Relaxed structures from a DFT study of trisilylamine adsorbed on hydroxylated α-Al2O3(0001), with 15.3 bridging OH per nm²

They can include metastable forms and reference structures, such as a clean host or a free molecule. Learned potentials proposed many of the starting structures, and made any amorphous part.

A slab (Al49H30NO84Si3), relaxed in r2SCAN+rVV10 with the first 35 atoms held:
167
Lattice="12.5758 0 0 -6.2879 10.891 0 0 0 28" pbc="T T F"
Al 0.001 0 5
Al 8.085 1.556 5
Al 3.594 3.112 5
Al -0.897 4.668 5
Al 7.187 6.224 5
Al 2.696 7.78 5
Al -1.796 9.335 5
O 11.002 0.59 5.137
O 1.299 1.069 5.137
O 3.871 1.453 5.137
O 6.511 2.146 5.137
O 9.383 2.625 5.137
O -0.621 3.009 5.137
O 2.019 3.702 5.137
O 4.892 4.181 5.137
O 7.464 4.565 5.137
O -2.472 5.258 5.137
O 0.401 5.737 5.137
O 2.972 6.121 5.137
O 5.612 6.814 5.137
O -4.091 7.293 5.137
O -1.519 7.677 5.137
O 1.121 8.369 5.137
O 3.994 8.848 5.137
O 6.565 9.233 5.137
O -3.37 9.925 5.137
O -0.498 10.404 5.137
O 2.074 10.789 5.137
Al 5.391 1.038 6.002
Al 0.899 2.594 6.002
Al 8.984 4.149 6.002
Al 4.492 5.705 6.002
Al 0.001 7.261 6.002
Al -4.49 8.817 6.002
Al 3.594 10.373 6.002
Al 2.696 0.519 6.281
Al 10.78 2.075 6.281
Al 6.289 3.631 6.281
Al 1.797 5.187 6.281
Al -2.694 6.743 6.281
Al 5.39 8.298 6.281
Al 0.899 9.854 6.281
O 4.275 0.066 7.281
O 6.789 0.559 7.279
O 9.598 0.933 7.279
O -0.216 1.621 7.28
O 2.297 2.115 7.277
O 5.107 2.489 7.279
O 7.868 3.177 7.281
O 10.381 3.671 7.278
O 0.615 4.045 7.278
O 3.377 4.733 7.28
O 5.89 5.227 7.279
O 8.699 5.601 7.279
O -1.115 6.289 7.28
O 1.399 6.783 7.278
O 4.208 7.156 7.279
O 6.97 7.845 7.281
O -3.092 8.339 7.279
O -0.283 8.712 7.279
O 2.479 9.401 7.28
O 4.992 9.894 7.278
O -4.775 10.268 7.279
Al 3.594 3.11 8.15
Al 8.086 1.555 8.152
Al -0.897 4.667 8.151
Al 7.188 6.222 8.152
Al 2.696 7.778 8.15
Al -1.795 9.334 8.152
Al -6.287 10.89 8.15
Al 5.388 1.038 8.612
Al 0.895 2.594 8.611
Al 8.981 4.15 8.612
Al 4.489 5.706 8.612
Al -0.002 7.262 8.611
Al -4.494 8.818 8.612
Al 3.591 10.373 8.612
O 8.361 0.121 9.465
O 11.185 0.477 9.468
O 1.113 0.965 9.465
O 3.869 1.677 9.463
O 6.694 2.034 9.469
O 9.196 2.52 9.466
O -0.625 3.232 9.461
O 2.204 3.589 9.466
O 4.706 4.077 9.468
O 7.462 4.789 9.465
O -2.289 5.146 9.468
O 0.212 5.632 9.463
O 2.97 6.343 9.463
O 5.796 6.701 9.47
O 8.298 7.188 9.467
O -1.521 7.9 9.464
O 1.305 8.259 9.465
O 3.808 8.743 9.466
O 6.564 9.456 9.465
O -3.187 9.813 9.469
O -0.684 10.3 9.467
Al 2.696 0.518 10.386
Al 10.78 2.074 10.386
Al 6.29 3.629 10.388
Al 1.793 5.184 10.386
Al -2.693 6.741 10.386
Al 5.391 8.297 10.388
Al 0.9 9.852 10.387
Al 12.554 0.019 10.721
Al 8.063 1.576 10.723
Al 3.573 3.132 10.719
Al -0.918 4.687 10.723
Al 7.165 6.244 10.724
Al 2.673 7.799 10.72
Al -1.818 9.356 10.723
O 6.939 0.443 11.611
H 4.823 0.601 11.65
O 9.605 1.101 11.57
O -0.42 1.544 11.622
O 2.45 2.002 11.611
H 0.331 2.162 11.63
O 5.113 2.656 11.568
O 7.663 3.098 11.63
O -2.048 3.558 11.606
H 8.418 3.71 11.648
O 0.622 4.211 11.562
O 3.167 4.653 11.628
O 6.042 5.11 11.616
H 3.916 5.274 11.649
O 8.707 5.768 11.57
O -1.317 6.211 11.629
O 1.542 6.669 11.596
H -0.563 6.826 11.64
O 4.213 7.321 11.568
O 6.764 7.766 11.63
O -2.942 8.222 11.611
O -0.277 8.879 11.569
O 2.272 9.319 11.63
O 5.142 9.779 11.612
O -4.769 10.438 11.571
O -2.219 10.878 11.629
H 7.517 8.38 11.652
H 3.025 9.933 11.653
H 7.335 0.158 12.438
H 2.851 1.713 12.434
H -1.669 3.285 12.445
H 6.45 4.818 12.435
H 1.908 6.404 12.443
H -2.543 7.936 12.436
H 5.541 9.489 12.436
H 9.772 1.365 12.474
H 5.279 2.911 12.475
H 0.805 4.432 12.48
H 8.875 6.027 12.475
H 4.375 7.577 12.475
H -0.107 9.137 12.474
H -4.604 10.707 12.474
H 3.164 5.998 14.161
H 0.437 7.005 14.185
H 1.336 1.881 14.261
H -0.93 2.793 14.285
H 3.523 3.563 14.275
N 1.062 4.477 14.629
H -1.384 5.434 14.631
Si 2.783 4.724 14.817
Si 0.426 2.87 14.878
Si 0.002 5.828 14.972
H 0.302 2.557 16.327
H 3.123 4.852 16.261
H 0.057 6.187 16.415

A slab (Al49H30NO84Si3), relaxed in r2SCAN+rVV10 with the first 35 atoms held:
167
Lattice="12.5758 0 0 -6.2879 10.891 0 0 0 28" pbc="T T F"
Al 0.001 0 5
Al 8.085 1.556 5
Al 3.594 3.112 5
Al -0.897 4.668 5
Al 7.187 6.224 5
Al 2.696 7.78 5
Al -1.796 9.335 5
O 11.002 0.59 5.137
O 1.299 1.069 5.137
O 3.871 1.453 5.137
O 6.511 2.146 5.137
O 9.383 2.625 5.137
O -0.621 3.009 5.137
O 2.019 3.702 5.137
O 4.892 4.181 5.137
O 7.464 4.565 5.137
O -2.472 5.258 5.137
O 0.401 5.737 5.137
O 2.972 6.121 5.137
O 5.612 6.814 5.137
O -4.091 7.293 5.137
O -1.519 7.677 5.137
O 1.121 8.369 5.137
O 3.994 8.848 5.137
O 6.565 9.233 5.137
O -3.37 9.925 5.137
O -0.498 10.404 5.137
O 2.074 10.789 5.137
Al 5.391 1.038 6.002
Al 0.899 2.594 6.002
Al 8.984 4.149 6.002
Al 4.492 5.705 6.002
Al 0.001 7.261 6.002
Al -4.49 8.817 6.002
Al 3.594 10.373 6.002
Al 2.696 0.519 6.281
Al 10.78 2.075 6.281
Al 6.289 3.631 6.281
Al 1.797 5.187 6.281
Al -2.694 6.743 6.281
Al 5.39 8.298 6.281
Al 0.899 9.854 6.281
O 4.276 0.065 7.28
O 6.789 0.559 7.278
O 9.598 0.933 7.279
O -0.217 1.621 7.281
O 2.297 2.115 7.277
O 5.107 2.489 7.278
O 7.869 3.177 7.281
O 10.382 3.671 7.279
O 0.614 4.045 7.278
O 3.377 4.734 7.279
O 5.891 5.227 7.278
O 8.7 5.601 7.28
O -1.115 6.289 7.281
O 1.399 6.783 7.279
O 4.208 7.156 7.28
O 6.97 7.844 7.281
O -3.092 8.338 7.279
O -0.283 8.712 7.28
O 2.479 9.4 7.281
O 4.992 9.894 7.278
O -4.775 10.268 7.279
Al 3.594 3.111 8.148
Al 8.086 1.554 8.151
Al -0.897 4.667 8.151
Al 7.188 6.222 8.152
Al 2.696 7.778 8.152
Al -1.796 9.334 8.152
Al -6.287 10.89 8.151
Al 5.387 1.038 8.611
Al 0.896 2.594 8.611
Al 8.98 4.15 8.612
Al 4.489 5.706 8.611
Al -0.003 7.262 8.612
Al -4.494 8.818 8.612
Al 3.591 10.373 8.612
O 8.361 0.12 9.464
O 11.185 0.477 9.469
O 1.111 0.963 9.464
O 3.866 1.676 9.459
O 6.696 2.033 9.465
O 9.197 2.521 9.467
O -0.622 3.233 9.464
O 2.203 3.593 9.463
O 4.705 4.075 9.464
O 7.461 4.788 9.464
O -2.289 5.146 9.469
O 0.214 5.633 9.467
O 2.971 6.344 9.466
O 5.795 6.7 9.469
O 8.298 7.188 9.468
O -1.521 7.901 9.466
O 1.305 8.257 9.47
O 3.807 8.743 9.468
O 6.562 9.454 9.462
O -3.185 9.813 9.468
O -0.684 10.3 9.468
Al 2.695 0.519 10.39
Al 10.78 2.073 10.386
Al 6.288 3.627 10.385
Al 1.798 5.184 10.387
Al -2.695 6.742 10.388
Al 5.391 8.296 10.388
Al 0.9 9.853 10.388
Al 12.555 0.018 10.721
Al 8.063 1.576 10.721
Al 3.571 3.128 10.715
Al -0.921 4.689 10.723
Al 7.163 6.241 10.724
Al 2.673 7.799 10.724
Al -1.819 9.358 10.723
O 6.939 0.443 11.61
H 4.817 0.613 11.64
O 9.604 1.1 11.57
O -0.42 1.542 11.624
O 2.433 2.005 11.59
H 0.333 2.159 11.633
O 5.113 2.646 11.554
O 7.66 3.096 11.629
O -2.043 3.554 11.613
O 0.62 4.215 11.572
O 3.173 4.647 11.63
O 6.035 5.108 11.608
O 8.705 5.767 11.569
O -1.322 6.21 11.63
O 1.551 6.665 11.613
O 4.214 7.323 11.572
O 6.763 7.763 11.63
O -2.943 8.225 11.614
H 7.518 8.377 11.648
O -0.278 8.88 11.571
O 2.272 9.32 11.631
O 5.145 9.778 11.614
O -4.764 10.429 11.558
O -2.219 10.882 11.628
H 8.411 3.713 11.652
H 3.929 5.259 11.651
H -0.569 6.825 11.651
H 3.024 9.936 11.653
H 7.334 0.161 12.438
H -1.639 3.269 12.437
H 6.417 4.819 12.44
H 1.948 6.378 12.439
H -2.544 7.936 12.438
H 5.547 9.492 12.438
H 9.764 1.372 12.473
H 2.768 1.784 12.465
H 5.289 2.877 12.466
H 0.778 4.485 12.476
H 8.872 6.022 12.476
H 4.38 7.592 12.474
H -0.107 9.142 12.474
H -4.589 10.651 12.472
H 0.838 0.334 14.243
H 5.271 0.881 14.201
H 0.433 2.744 14.24
H 4.736 3.746 14.184
H -2.911 10.225 14.437
H 2.436 4.501 14.538
N 2.892 1.912 14.683
Si 4.008 0.585 14.917
Si 1.18 1.633 14.87
Si 3.481 3.534 14.944
H 0.792 1.558 16.304
H 4.327 0.425 16.363
H 3.795 3.756 16.381

A slab (Al49H30NO84Si3), relaxed in r2SCAN+rVV10 with the first 35 atoms held:
167
Lattice="12.5758 0 0 -6.2879 10.891 0 0 0 28" pbc="T T F"
Al 0.001 0 5
Al 8.085 1.556 5
Al 3.594 3.112 5
Al -0.897 4.668 5
Al 7.187 6.224 5
Al 2.696 7.78 5
Al -1.796 9.335 5
O 11.002 0.59 5.137
O 1.299 1.069 5.137
O 3.871 1.453 5.137
O 6.511 2.146 5.137
O 9.383 2.625 5.137
O -0.621 3.009 5.137
O 2.019 3.702 5.137
O 4.892 4.181 5.137
O 7.464 4.565 5.137
O -2.472 5.258 5.137
O 0.401 5.737 5.137
O 2.972 6.121 5.137
O 5.612 6.814 5.137
O -4.091 7.293 5.137
O -1.519 7.677 5.137
O 1.121 8.369 5.137
O 3.994 8.848 5.137
O 6.565 9.233 5.137
O -3.37 9.925 5.137
O -0.498 10.404 5.137
O 2.074 10.789 5.137
Al 5.391 1.038 6.002
Al 0.899 2.594 6.002
Al 8.984 4.149 6.002
Al 4.492 5.705 6.002
Al 0.001 7.261 6.002
Al -4.49 8.817 6.002
Al 3.594 10.373 6.002
Al 2.696 0.519 6.28
Al 10.78 2.075 6.28
Al 6.289 3.631 6.281
Al 1.797 5.187 6.281
Al -2.694 6.743 6.281
Al 5.39 8.298 6.281
Al 0.899 9.854 6.28
O 4.275 0.065 7.281
O 6.789 0.559 7.278
O 9.598 0.933 7.278
O -0.216 1.621 7.28
O 2.298 2.115 7.277
O 5.106 2.489 7.278
O 7.868 3.177 7.28
O 10.382 3.671 7.278
O 0.615 4.045 7.279
O 3.377 4.733 7.28
O 5.891 5.227 7.278
O 8.7 5.601 7.279
O -1.115 6.289 7.281
O 1.399 6.782 7.278
O 4.208 7.156 7.279
O 6.97 7.844 7.28
O -3.092 8.338 7.278
O -0.284 8.712 7.279
O 2.478 9.4 7.28
O 4.992 9.894 7.277
O -4.774 10.268 7.278
Al 3.595 3.11 8.149
Al -6.286 10.89 8.149
Al 8.086 1.554 8.15
Al -0.897 4.666 8.151
Al 7.188 6.222 8.151
Al 2.696 7.778 8.151
Al -1.796 9.334 8.151
Al 5.387 1.038 8.611
Al 0.895 2.595 8.611
Al 8.981 4.15 8.611
Al 4.489 5.706 8.611
Al -0.003 7.261 8.612
Al -4.494 8.817 8.612
Al 3.591 10.373 8.611
O 8.36 0.12 9.462
O 11.185 0.478 9.466
O 1.112 0.966 9.463
O 3.869 1.676 9.463
O 6.694 2.033 9.467
O 9.197 2.52 9.465
O -0.623 3.232 9.463
O 2.203 3.589 9.467
O 4.705 4.076 9.464
O 7.461 4.789 9.463
O -2.289 5.145 9.468
O 0.214 5.632 9.466
O 2.97 6.344 9.463
O 5.796 6.701 9.468
O 8.298 7.188 9.467
O -1.522 7.9 9.464
O 1.304 8.257 9.468
O 3.806 8.743 9.466
O 6.562 9.455 9.46
O -3.187 9.813 9.468
O -0.685 10.3 9.466
Al 2.693 0.518 10.386
Al 10.781 2.074 10.386
Al 6.29 3.629 10.383
Al 1.797 5.184 10.385
Al -2.694 6.741 10.388
Al 5.391 8.296 10.386
Al 0.899 9.852 10.385
Al 12.553 0.019 10.717
Al 8.063 1.577 10.721
Al 3.571 3.13 10.719
Al -0.92 4.688 10.723
Al 7.164 6.244 10.723
Al 2.672 7.799 10.722
Al -1.819 9.355 10.723
O 6.939 0.443 11.607
H 4.821 0.601 11.645
O 9.604 1.099 11.567
O -0.422 1.539 11.628
O 2.455 1.998 11.617
O 5.114 2.655 11.567
O 7.662 3.098 11.626
O -2.044 3.554 11.611
H 8.415 3.713 11.648
O 0.623 4.208 11.565
O 3.171 4.653 11.625
O 6.039 5.109 11.61
H 3.924 5.268 11.646
O 8.705 5.766 11.568
O -1.321 6.208 11.629
O 1.546 6.666 11.608
O 4.213 7.321 11.569
O 6.763 7.765 11.629
O -2.944 8.223 11.611
O -0.278 8.88 11.569
O 2.272 9.321 11.629
O 5.141 9.778 11.609
H 3.025 9.935 11.649
O -4.771 10.434 11.561
O -2.22 10.876 11.632
H 0.331 2.154 11.653
H -0.568 6.823 11.651
H 7.515 8.381 11.652
H 7.339 0.148 12.428
H 2.879 1.703 12.429
H -1.645 3.269 12.436
H 6.435 4.823 12.437
H 1.938 6.381 12.437
H -2.549 7.941 12.44
H 5.541 9.495 12.434
H 9.771 1.36 12.472
H 5.282 2.948 12.463
H 0.795 4.455 12.474
H 8.873 6.024 12.474
H 4.381 7.586 12.472
H -0.116 9.147 12.474
H -4.634 10.726 12.463
H 1.429 0.74 14.151
H 6.347 2.102 14.248
H 4.498 4.141 14.17
H -0.719 10.68 14.195
H 2.117 3.636 14.463
N 3.818 1.677 14.811
Si 5.459 1.097 14.882
Si 3.494 3.383 14.953
Si 2.524 0.565 15.142
H -3.234 10.074 15.078
H 5.9 0.909 16.291
H 3.575 3.835 16.368
H 1.936 0.803 16.487
